Relaxed crystal structures

Ba3Au4Ga4 (Immm), relaxed in r2SCAN:
{"group": "Immm", "cell": {"a": 4.597, "b": 4.628, "c": 26.705}, "sites": [["Ba", "2a", 0, 0, 0], ["Ba", "4j", 0.5, 0, 0.3496], ["Au", "4i", 0, 0, 0.4455], ["Au", "4j", 0.5, 0, 0.1991], ["Ga", "4i", 0, 0, 0.2499], ["Ga", "4j", 0.5, 0, 0.1012]]}

BaAuGa (P63/mmc), relaxed in LDA:
{"group": "P6_3/mmc", "cell": {"a": 4.498, "c": 8.959}, "sites": [["Ba", "2a", 0, 0, 0], ["Au", "2c", "1/3", "2/3", 0.25], ["Ga", "2d", "1/3", "2/3", 0.75]]}

LiAu3Ga3 (R-3), relaxed in r2SCAN:
{"group": "R-3", "cell": {"a": 7.553, "c": 15.454}, "sites": [["Li", "6c", 0, 0, 0.1679], ["Au", "18f", 0.002, 0.3209, 0.5556], ["Ga", "18f", 0.0018, 0.3413, 0.3859]]}

LiAu3Ga3 (R3m), relaxed in r2SCAN:
{"group": "R3m", "cell": {"a": 4.461, "c": 21.243}, "sites": [["Li", "3a", 0, 0, 0.75], ["Au", "3a", 0, 0, 0.128], ["Au", "3a", 0, 0, 0.3746], ["Au", "3a", 0, 0, 0.8858], ["Ga", "3a", 0, 0, 0.0057], ["Ga", "3a", 0, 0, 0.2555], ["Ga", "3a", 0, 0, 0.5011]]}

LaAu2Ga2 (P4/nmm), relaxed in r2SCAN:
{"group": "P4/nmm", "origin": 2, "cell": {"a": 4.467, "c": 10.436}, "sites": [["La", "2c", 0.25, 0.25, 0.2507], ["Au", "2a", 0.75, 0.25, 0], ["Au", "2c", 0.25, 0.25, 0.6282], ["Ga", "2b", 0.75, 0.25, 0.5], ["Ga", "2c", 0.25, 0.25, 0.8699]]}

Au2Ga2Sb (P-3m1), relaxed in r2SCAN:
{"group": "P-3m1", "cell": {"a": 3.799, "c": 8.33}, "sites": [["Sb", "1a", 0, 0, 0], ["Ga", "2d", "1/3", "2/3", 0.2234], ["Au", "2d", "1/3", "2/3", 0.6071]]}
